Relaxed structures from a DFT study of the reaction O-H* + O-SiH2(NHtBu)* → (O)2SiH2* + tBuNH2 (later ligand exchange; following O-H* + SiH2(NHtBu)2 → O-SiH2(NHtBu)* + tBuNH2; the grafted Si is bonded to one O of the surface) on amorphous InGaZnO4 with 6.9 OH per nm²

They can include metastable forms and reference structures, such as a clean host or a free molecule. Learned potentials proposed many of the starting structures, and made any amorphous part.

A slab (C4Ga12H25In12NO55SiZn12), relaxed in r2SCAN+rVV10 with the first 49 atoms held:
122
Lattice="10.829 0 0 0.3179 10.7511 0 0 0 27.5" pbc="T T F"
H 6.159 1.301 6.038
H 9.985 6.903 6
O 6.706 1.677 6.732
H 1.831 8.44 6.737
O 10.09 6.826 6.95
O 8.868 9.608 7.05
H 6.772 5.285 7.134
O 2.513 8.651 7.381
H 3.297 10.146 7.561
Zn 3.717 7.121 7.902
Zn 6.086 3.032 8.03
O 6.423 4.947 7.963
O 2.601 5.678 8.016
In 7.698 0.346 8.124
Zn 0.766 6.134 8.088
Ga 9.493 8.29 8.071
O 3.888 10.652 8.162
O 5.386 7.717 8.442
O 4.489 2.702 9.114
O 0.259 7.92 9.051
O 1.716 3.176 9.243
Zn 1.709 9.127 9.236
Ga 4.83 9.322 9.173
O 7.258 2.042 9.269
In 2.622 1.39 9.402
H 9.552 5.044 9.396
O 10.501 5.272 9.447
O 6.345 10.305 9.376
O 8.415 7.617 9.45
In 3.377 4.463 9.578
In 6.727 6.307 9.645
O 9.246 10.389 9.787
O 0.994 0.127 9.881
O 3.435 8.629 10.243
In 5.629 1.426 10.6
O 8.09 4.944 10.619
O 4.987 5.459 10.582
Ga 10.218 0.599 10.681
O 9.913 2.411 10.734
Zn 8.079 2.971 10.749
In 10.23 7.105 10.838
In 7.68 9.351 10.783
In 0.573 3.853 10.89
O 3.678 0.929 11.12
O 2.184 5.177 11.183
Zn 4.381 7.154 11.381
O 6.287 7.765 11.385
O 6.467 2.804 11.964
Zn 2.419 8.977 11.968
O 0.557 8.509 11.887
O 6.579 0.069 11.969
O 1.539 2.362 12.124
O 10.403 5.545 12.213
Zn 5.668 4.568 12.288
Ga 8.681 4.985 12.431
O 9.967 0.343 12.528
O 8.755 8.317 12.482
Ga 2.899 1.191 12.867
O 3.302 7.319 12.905
Ga 7.092 7.536 13.069
Ga 10.278 9.34 13.099
O 8.924 3.314 13.195
O 7.185 5.713 13.216
In 2.303 5.433 13.281
O 3.053 10.105 13.324
In 10.762 2.18 13.46
In 6.546 1.261 13.59
O 4.244 4.588 13.63
O 4.46 1.655 13.862
O 6.009 8.42 14.231
Zn 4.097 8.612 14.165
O 1.63 1.328 14.461
O 0.98 4.067 14.541
Ga 4.734 3.25 14.76
O 1.323 6.596 14.84
O 10.79 9.599 14.855
O 7.447 0.013 15.026
O 6.614 2.939 14.984
Ga 8.411 3.376 14.994
Zn 1.895 10.292 15.204
H 1.855 7.278 15.303
O 9.724 2.12 15.44
O 9.115 4.967 15.558
Ga 6.928 9.236 15.621
Zn 9.223 0.314 15.726
Ga 0.223 5.355 15.762
O 2.918 8.695 15.751
O 8.266 7.996 15.853
H 5.606 5.238 16.013
In 1.57 2.571 16.099
O 3.658 3.1 16.27
Zn 10.247 8.458 16.331
H 3.467 8.839 16.535
Ga 8.524 6.36 16.642
O 5.679 9.519 16.91
O 1.45 0.691 17.034
O 10.338 6.679 16.995
H 3.984 3.6 17.068
H 5.594 10.456 17.11
O 0.947 4.263 17.199
H 6.148 2.226 17.306
O 10.01 10.126 17.393
H 0.653 0.454 17.529
Si 5.689 5.622 17.457
H 4.83 6.815 17.659
O 7.252 5.847 17.814
H 7.398 3.279 17.986
H 0.45 4.286 18.021
H 9.342 10.069 18.081
C 6.591 2.584 18.236
N 4.909 4.381 18.406
H 3.987 1.837 18.605
H 7.031 1.733 18.76
H 4.191 4.786 18.998
C 5.555 3.253 19.134
C 4.469 2.24 19.499
H 4.898 1.408 20.061
H 3.7 2.704 20.123
H 6.991 4.517 20.149
C 6.229 3.778 20.403
H 6.7 2.963 20.958
H 5.495 4.252 21.06

A slab (C4Ga12H25In12NO55SiZn12), relaxed in r2SCAN+rVV10 with the first 49 atoms held:
122
Lattice="10.829 0 0 0.3179 10.7511 0 0 0 27.5" pbc="T T F"
H 6.159 1.301 6.038
H 9.985 6.903 6
O 6.706 1.677 6.732
H 1.831 8.44 6.737
O 10.09 6.826 6.95
O 8.868 9.608 7.05
H 6.772 5.285 7.134
O 2.513 8.651 7.381
H 3.297 10.146 7.561
Zn 3.717 7.121 7.902
Zn 6.086 3.032 8.03
O 6.423 4.947 7.963
O 2.601 5.678 8.016
In 7.698 0.346 8.124
Zn 0.766 6.134 8.088
Ga 9.493 8.29 8.071
O 3.888 10.652 8.162
O 5.386 7.717 8.442
O 4.489 2.702 9.114
O 0.259 7.92 9.051
O 1.716 3.176 9.243
Zn 1.709 9.127 9.236
Ga 4.83 9.322 9.173
O 7.258 2.042 9.269
In 2.622 1.39 9.402
H 9.552 5.044 9.396
O 10.501 5.272 9.447
O 6.345 10.305 9.376
O 8.415 7.617 9.45
In 3.377 4.463 9.578
In 6.727 6.307 9.645
O 9.246 10.389 9.787
O 0.994 0.127 9.881
O 3.435 8.629 10.243
In 5.629 1.426 10.6
O 8.09 4.944 10.619
O 4.987 5.459 10.582
Ga 10.218 0.599 10.681
O 9.913 2.411 10.734
Zn 8.079 2.971 10.749
In 10.23 7.105 10.838
In 7.68 9.351 10.783
In 0.573 3.853 10.89
O 3.678 0.929 11.12
O 2.184 5.177 11.183
Zn 4.381 7.154 11.381
O 6.287 7.765 11.385
O 6.467 2.804 11.964
Zn 2.419 8.977 11.968
O 0.564 8.5 11.886
O 6.582 0.076 11.966
O 1.544 2.359 12.109
O 10.399 5.537 12.211
Zn 5.674 4.577 12.29
Ga 8.678 4.979 12.437
O 9.97 0.336 12.523
O 8.764 8.319 12.451
Ga 2.898 1.191 12.866
O 3.304 7.318 12.906
Ga 7.111 7.543 13.077
Ga 10.282 9.33 13.096
O 8.899 3.293 13.186
O 7.182 5.717 13.215
In 2.311 5.429 13.281
O 3.05 10.107 13.322
In 10.758 2.177 13.43
In 6.546 1.269 13.585
O 4.269 4.606 13.664
O 4.457 1.65 13.882
O 6.004 8.482 14.191
Zn 4.097 8.618 14.154
O 1.641 1.338 14.447
O 0.971 4.073 14.52
Ga 4.736 3.239 14.768
O 1.35 6.589 14.844
O 10.809 9.598 14.842
O 7.451 0.038 15.021
O 6.608 2.925 15.04
Ga 8.413 3.355 14.997
Zn 1.881 10.296 15.186
H 1.863 7.291 15.295
O 9.762 2.117 15.415
O 9.13 4.943 15.514
O 8.357 7.935 15.532
Ga 7.025 9.198 15.551
Zn 9.249 0.317 15.719
Ga 0.213 5.368 15.744
O 2.927 8.71 15.745
In 1.485 2.563 16.085
O 3.616 3.18 16.274
Zn 10.232 8.456 16.318
Ga 8.477 6.365 16.509
H 3.403 8.825 16.575
H 3.674 3.957 16.843
O 1.379 0.68 17.001
O 10.294 6.676 16.954
O 5.988 9.236 17.037
H 6.743 1.098 17.187
O 0.959 4.284 17.181
O 9.927 10.099 17.372
H 0.606 0.437 17.532
O 7.084 5.944 17.55
H 7.757 3.198 17.574
H 6.546 6.729 17.706
H 9.137 10.196 17.927
H 0.471 4.323 18.009
N 6.881 0.684 18.108
H 9.106 2.14 18.076
C 8.228 2.691 18.423
Si 6.057 10.151 18.376
H 5.506 2.973 18.58
H 4.67 10.609 18.675
C 7.22 1.751 19.083
H 8.541 3.471 19.12
C 5.977 2.558 19.474
H 6.54 9.359 19.54
H 5.245 1.928 19.984
H 8.745 0.551 20.052
H 6.24 3.386 20.135
C 7.849 1.115 20.32
H 7.154 0.435 20.817
H 8.13 1.889 21.037

A slab (C4Ga12H25In12NO55SiZn12), relaxed in r2SCAN+rVV10 with the first 49 atoms held:
122
Lattice="10.829 0 0 0.3179 10.7511 0 0 0 27.5" pbc="T T F"
H 6.159 1.301 6.038
H 9.985 6.903 6
O 6.706 1.677 6.732
H 1.831 8.44 6.737
O 10.09 6.826 6.95
O 8.868 9.608 7.05
H 6.772 5.285 7.134
O 2.513 8.651 7.381
H 3.297 10.146 7.561
Zn 3.717 7.121 7.902
Zn 6.086 3.032 8.03
O 6.423 4.947 7.963
O 2.601 5.678 8.016
In 7.698 0.346 8.124
Zn 0.766 6.134 8.088
Ga 9.493 8.29 8.071
O 3.888 10.652 8.162
O 5.386 7.717 8.442
O 4.489 2.702 9.114
O 0.259 7.92 9.051
O 1.716 3.176 9.243
Zn 1.709 9.127 9.236
Ga 4.83 9.322 9.173
O 7.258 2.042 9.269
In 2.622 1.39 9.402
H 9.552 5.044 9.396
O 10.501 5.272 9.447
O 6.345 10.305 9.376
O 8.415 7.617 9.45
In 3.377 4.463 9.578
In 6.727 6.307 9.645
O 9.246 10.389 9.787
O 0.994 0.127 9.881
O 3.435 8.629 10.243
In 5.629 1.426 10.6
O 8.09 4.944 10.619
O 4.987 5.459 10.582
Ga 10.218 0.599 10.681
O 9.913 2.411 10.734
Zn 8.079 2.971 10.749
In 10.23 7.105 10.838
In 7.68 9.351 10.783
In 0.573 3.853 10.89
O 3.678 0.929 11.12
O 2.184 5.177 11.183
Zn 4.381 7.154 11.381
O 6.287 7.765 11.385
O 6.467 2.804 11.964
Zn 2.419 8.977 11.968
O 0.557 8.51 11.883
O 6.593 0.078 11.972
O 1.532 2.355 12.12
O 10.403 5.543 12.212
Zn 5.679 4.574 12.276
Ga 8.681 4.988 12.432
O 9.961 0.346 12.526
O 8.757 8.318 12.479
Ga 2.887 1.184 12.86
O 3.302 7.324 12.901
Ga 7.095 7.539 13.07
Ga 10.281 9.342 13.095
O 8.911 3.316 13.199
O 7.183 5.715 13.214
In 2.299 5.439 13.276
O 3.048 10.105 13.324
In 10.756 2.182 13.462
In 6.544 1.252 13.607
O 4.247 4.604 13.612
O 4.46 1.646 13.84
O 6.012 8.441 14.217
Zn 4.096 8.609 14.165
O 1.627 1.333 14.462
O 0.971 4.063 14.533
Ga 4.696 3.244 14.717
O 1.322 6.6 14.818
O 10.785 9.616 14.848
O 6.591 2.957 15.031
Ga 8.407 3.392 14.998
O 7.401 0.02 15.088
Zn 1.9 10.296 15.209
H 1.863 7.271 15.287
O 9.705 2.115 15.435
O 9.11 4.982 15.559
Ga 6.924 9.196 15.641
Zn 9.206 0.309 15.731
O 2.912 8.691 15.743
Ga 0.226 5.358 15.751
O 8.29 7.982 15.839
In 1.541 2.566 16.11
O 3.608 3.169 16.218
Zn 10.275 8.461 16.32
H 3.469 8.822 16.523
H 5.343 5.695 16.574
Ga 8.565 6.373 16.681
O 5.634 9.32 16.912
O 1.446 0.684 17.035
H 6.132 3.207 16.995
H 4.123 3.352 17.04
O 10.386 6.693 16.98
O 0.901 4.249 17.188
O 10.032 10.126 17.388
H 0.646 0.437 17.522
H 5.731 10.072 17.501
H 7.25 1.353 17.63
N 5.783 3.586 17.877
Si 5.939 5.315 17.891
H 4.719 1.18 18.03
H 0.444 4.315 18.03
O 7.458 5.871 17.993
H 9.391 10.076 18.101
H 8.201 2.567 18.508
C 7.365 1.867 18.593
C 4.913 1.61 19.018
C 6.073 2.608 18.951
H 5.138 5.843 19.015
H 3.994 2.11 19.333
H 7.612 1.123 19.354
H 5.119 0.801 19.723
C 6.228 3.315 20.291
H 7.06 4.024 20.266
H 5.32 3.86 20.553
H 6.424 2.585 21.079

A slab (C4Ga12H25In12NO55SiZn12), relaxed in r2SCAN+rVV10 with the first 49 atoms held:
122
Lattice="10.829 0 0 0.3179 10.7511 0 0 0 27.5" pbc="T T F"
H 6.159 1.301 6.038
H 9.985 6.903 6
O 6.706 1.677 6.732
H 1.832 8.44 6.737
O 10.09 6.826 6.95
O 8.868 9.608 7.05
H 6.772 5.285 7.134
O 2.513 8.651 7.381
H 3.297 10.146 7.561
Zn 3.717 7.121 7.902
Zn 6.086 3.032 8.03
O 6.423 4.947 7.963
O 2.601 5.678 8.016
In 7.698 0.346 8.124
Zn 0.766 6.134 8.088
Ga 9.493 8.29 8.071
O 3.888 10.652 8.162
O 5.386 7.717 8.442
O 4.489 2.702 9.114
O 0.259 7.92 9.051
O 1.716 3.176 9.243
Zn 1.709 9.127 9.236
Ga 4.83 9.322 9.173
O 7.258 2.042 9.269
In 2.622 1.39 9.402
H 9.552 5.044 9.396
O 10.501 5.272 9.447
O 8.415 7.617 9.45
O 6.345 10.305 9.376
In 3.377 4.463 9.578
In 6.727 6.307 9.645
O 9.246 10.39 9.787
O 0.994 0.127 9.881
O 3.435 8.628 10.243
In 5.629 1.426 10.6
O 8.09 4.944 10.619
O 4.987 5.459 10.582
Ga 10.218 0.599 10.681
O 9.913 2.411 10.734
Zn 8.079 2.971 10.749
In 10.23 7.105 10.838
In 7.68 9.351 10.783
In 0.573 3.853 10.89
O 3.678 0.929 11.12
O 2.184 5.177 11.183
Zn 4.381 7.154 11.381
O 6.286 7.765 11.385
O 6.467 2.804 11.964
Zn 2.419 8.978 11.968
O 0.558 8.51 11.882
O 6.597 0.08 11.972
O 1.53 2.357 12.126
O 10.405 5.545 12.212
Zn 5.675 4.572 12.281
Ga 8.682 4.99 12.428
O 9.963 0.348 12.526
O 8.759 8.318 12.473
Ga 2.885 1.185 12.86
O 3.296 7.321 12.898
Ga 7.099 7.539 13.07
Ga 10.281 9.343 13.093
O 8.919 3.321 13.196
O 7.185 5.714 13.216
In 2.293 5.44 13.278
O 3.04 10.108 13.326
In 10.759 2.178 13.473
In 6.535 1.249 13.608
O 4.242 4.602 13.619
O 4.455 1.65 13.839
O 6 8.447 14.193
Zn 4.086 8.605 14.166
O 1.635 1.34 14.472
O 0.972 4.06 14.548
Ga 4.696 3.243 14.725
O 1.313 6.596 14.822
O 10.782 9.628 14.846
O 6.591 2.962 15.019
Ga 8.405 3.39 14.988
O 7.366 0.026 15.109
Zn 1.894 10.301 15.211
H 1.854 7.273 15.285
O 9.689 2.105 15.431
O 9.103 4.97 15.582
Ga 6.909 9.182 15.629
Zn 9.178 0.305 15.736
O 2.892 8.684 15.737
Ga 0.221 5.356 15.764
O 8.299 7.982 15.752
In 1.565 2.573 16.121
O 3.639 3.149 16.246
Zn 10.275 8.463 16.302
H 5.268 5.74 16.521
H 3.456 8.792 16.516
Ga 8.549 6.396 16.648
O 5.619 9.229 16.905
O 1.443 0.689 17.042
H 6.224 3.318 16.962
O 10.368 6.7 16.977
H 4.177 3.317 17.06
O 0.906 4.251 17.198
H 5.627 10.032 17.432
O 9.996 10.115 17.386
H 0.644 0.452 17.535
H 6.365 1.098 17.574
N 5.846 3.67 17.845
Si 5.888 5.412 17.84
H 0.456 4.304 18.045
O 7.377 6.04 17.951
H 8.33 2.568 18.072
H 9.351 10.041 18.095
H 4.844 1.27 18.477
C 5.932 1.355 18.548
C 6.339 2.782 18.922
C 7.868 2.854 19.024
H 5.059 5.903 18.961
H 6.292 0.638 19.29
H 8.19 3.869 19.266
H 8.241 2.174 19.794
H 4.612 3.175 20.166
C 5.701 3.183 20.246
H 6.013 4.184 20.549
H 5.997 2.487 21.032

A slab (C4Ga12H25In12NO55SiZn12), relaxed in r2SCAN+rVV10 with the first 49 atoms held:
122
Lattice="10.829 0 0 0.3179 10.7511 0 0 0 30" pbc="T T F"
H 6.159 1.301 6.038
H 9.985 6.903 6
O 6.706 1.677 6.732
H 1.832 8.44 6.737
O 10.09 6.826 6.95
O 8.868 9.608 7.05
H 6.772 5.285 7.134
O 2.513 8.651 7.381
H 3.297 10.146 7.561
Zn 3.717 7.121 7.902
Zn 6.086 3.032 8.03
O 6.423 4.947 7.963
O 2.601 5.678 8.016
In 7.698 0.346 8.124
Zn 0.766 6.134 8.088
Ga 9.493 8.29 8.071
O 3.888 10.652 8.162
O 5.386 7.717 8.442
O 4.489 2.702 9.114
O 0.259 7.92 9.051
O 1.716 3.176 9.243
Zn 1.709 9.127 9.236
Ga 4.83 9.322 9.173
O 7.258 2.042 9.269
In 2.622 1.39 9.402
H 9.552 5.044 9.396
O 10.501 5.272 9.447
O 8.415 7.617 9.45
O 6.345 10.305 9.376
In 3.377 4.463 9.578
In 6.727 6.307 9.645
O 9.246 10.39 9.787
O 0.994 0.127 9.881
O 3.435 8.628 10.243
In 5.629 1.426 10.6
O 8.09 4.944 10.619
O 4.987 5.459 10.582
Ga 10.218 0.599 10.681
O 9.913 2.411 10.734
Zn 8.079 2.971 10.749
In 10.23 7.105 10.838
In 7.68 9.351 10.783
In 0.573 3.853 10.89
O 3.678 0.929 11.12
O 2.184 5.177 11.183
Zn 4.381 7.154 11.381
O 6.286 7.765 11.385
O 6.467 2.804 11.964
Zn 2.419 8.978 11.968
O 0.558 8.51 11.882
O 6.596 0.079 11.972
O 1.531 2.358 12.126
O 10.406 5.544 12.212
Zn 5.675 4.572 12.281
Ga 8.682 4.99 12.428
O 9.964 0.348 12.526
O 8.76 8.319 12.472
Ga 2.885 1.185 12.86
O 3.296 7.321 12.898
Ga 7.099 7.539 13.07
Ga 10.281 9.343 13.092
O 8.92 3.322 13.196
O 7.185 5.714 13.216
In 2.292 5.44 13.277
O 3.04 10.108 13.326
In 10.761 2.18 13.474
In 6.533 1.247 13.609
O 4.241 4.601 13.619
O 4.455 1.65 13.84
O 6 8.447 14.193
Zn 4.086 8.605 14.166
O 1.636 1.34 14.474
O 0.973 4.06 14.547
Ga 4.697 3.243 14.725
O 1.313 6.596 14.822
O 10.782 9.628 14.845
O 6.591 2.961 15.018
Ga 8.405 3.39 14.988
O 7.365 0.025 15.11
Zn 1.894 10.3 15.212
H 1.854 7.271 15.287
O 9.688 2.105 15.43
O 9.102 4.97 15.581
Ga 6.908 9.182 15.63
Zn 9.178 0.304 15.733
O 2.892 8.684 15.737
Ga 0.22 5.354 15.763
O 8.299 7.982 15.754
In 1.566 2.571 16.123
O 3.64 3.149 16.249
Zn 10.277 8.463 16.304
H 5.27 5.725 16.526
H 3.457 8.793 16.516
Ga 8.549 6.396 16.649
O 5.614 9.229 16.903
O 1.443 0.688 17.043
H 6.228 3.306 16.957
O 10.369 6.699 16.977
H 4.179 3.306 17.063
O 0.904 4.249 17.199
H 5.63 10.025 17.439
O 10.001 10.116 17.385
H 0.641 0.45 17.532
H 6.371 1.084 17.57
N 5.863 3.656 17.846
Si 5.894 5.399 17.843
H 8.351 2.55 18.022
H 0.436 4.294 18.037
O 7.38 6.035 17.953
H 9.359 10.046 18.096
H 4.871 1.261 18.506
C 5.96 1.344 18.553
C 6.378 2.77 18.915
C 7.91 2.84 18.983
H 5.064 5.885 18.966
H 8.237 3.855 19.214
H 6.334 0.627 19.288
H 8.297 2.162 19.747
H 4.683 3.172 20.198
C 5.773 3.178 20.252
H 6.095 4.179 20.544
H 6.086 2.483 21.033

A slab (Ga12H14In12O55SiZn12), relaxed in r2SCAN+rVV10 with the first 49 atoms held:
106
Lattice="10.829 0 0 0.3179 10.7511 0 0 0 30" pbc="T T F"
H 6.159 1.301 6.038
H 9.985 6.903 6
O 6.706 1.677 6.732
H 1.832 8.44 6.737
O 10.09 6.826 6.95
O 8.868 9.608 7.05
H 6.772 5.285 7.134
O 2.513 8.651 7.381
H 3.297 10.146 7.561
Zn 3.717 7.121 7.902
Zn 6.086 3.032 8.03
O 6.423 4.947 7.963
O 2.601 5.678 8.016
In 7.698 0.346 8.124
Zn 0.766 6.134 8.088
Ga 9.493 8.29 8.071
O 3.888 10.652 8.162
O 5.386 7.717 8.442
O 4.489 2.702 9.114
O 0.259 7.92 9.051
O 1.716 3.176 9.243
Zn 1.709 9.127 9.236
Ga 4.83 9.322 9.173
O 7.258 2.042 9.269
In 2.622 1.39 9.402
H 9.552 5.044 9.396
O 10.501 5.272 9.447
O 8.415 7.617 9.45
O 6.345 10.305 9.376
In 3.377 4.463 9.578
In 6.727 6.307 9.645
O 9.246 10.39 9.787
O 0.994 0.127 9.881
O 3.435 8.628 10.243
In 5.629 1.426 10.6
O 8.09 4.944 10.619
O 4.987 5.459 10.582
Ga 10.218 0.599 10.681
O 9.913 2.411 10.734
Zn 8.079 2.971 10.749
In 10.23 7.105 10.838
In 7.68 9.351 10.783
In 0.573 3.853 10.89
O 3.678 0.929 11.12
O 2.184 5.177 11.183
Zn 4.381 7.154 11.381
O 6.286 7.765 11.385
O 6.467 2.804 11.964
Zn 2.419 8.978 11.968
O 0.556 8.511 11.877
O 6.554 0.071 11.965
Zn 5.735 4.601 12.207
O 10.432 5.547 12.215
O 1.538 2.371 12.293
Ga 8.707 4.984 12.446
O 8.75 8.335 12.431
O 10.04 0.357 12.542
Ga 2.917 1.23 12.824
O 3.233 7.349 12.887
O 8.976 3.265 13.091
Ga 7.102 7.575 13.142
Ga 10.25 9.348 13.061
O 7.186 5.727 13.193
In 2.234 5.481 13.273
O 2.88 10.209 13.336
O 4.231 4.663 13.451
In 6.429 1.202 13.608
In 10.81 2.159 13.668
O 4.343 1.736 13.947
O 5.828 8.59 14.034
Zn 3.952 8.583 14.21
Ga 4.812 3.411 14.617
O 1.108 4.123 14.604
O 1.07 6.711 14.786
O 6.584 2.909 14.883
Ga 8.347 3.303 14.852
O 10.659 9.569 14.85
O 1.482 1.381 14.974
Zn 1.736 10.258 15.02
O 7.585 10.742 15.087
O 9.093 4.923 15.216
O 8.006 7.812 15.246
H 1.633 7.321 15.303
O 9.538 2.05 15.423
Ga 6.753 9.182 15.521
Ga 10.895 5.394 15.731
Zn 9.055 0.289 15.792
O 2.759 8.76 15.754
Ga 8.116 6.193 16.146
H 4.341 6.537 16.078
In 2.063 2.96 16.222
O 4.169 4.017 16.243
Zn 9.951 8.324 16.159
H 3.322 8.882 16.531
O 6.549 5.426 16.65
Si 4.931 5.394 16.834
O 9.823 6.599 16.886
O 5.64 9.145 16.945
O 0.946 4.535 17.154
O 9.649 9.883 17.304
H 5.635 9.98 17.422
O 2.683 1.917 17.826
H 2.096 1.168 17.969
H 0.663 4.649 18.064
H 9.052 9.861 18.055
H 4.578 5.457 18.267
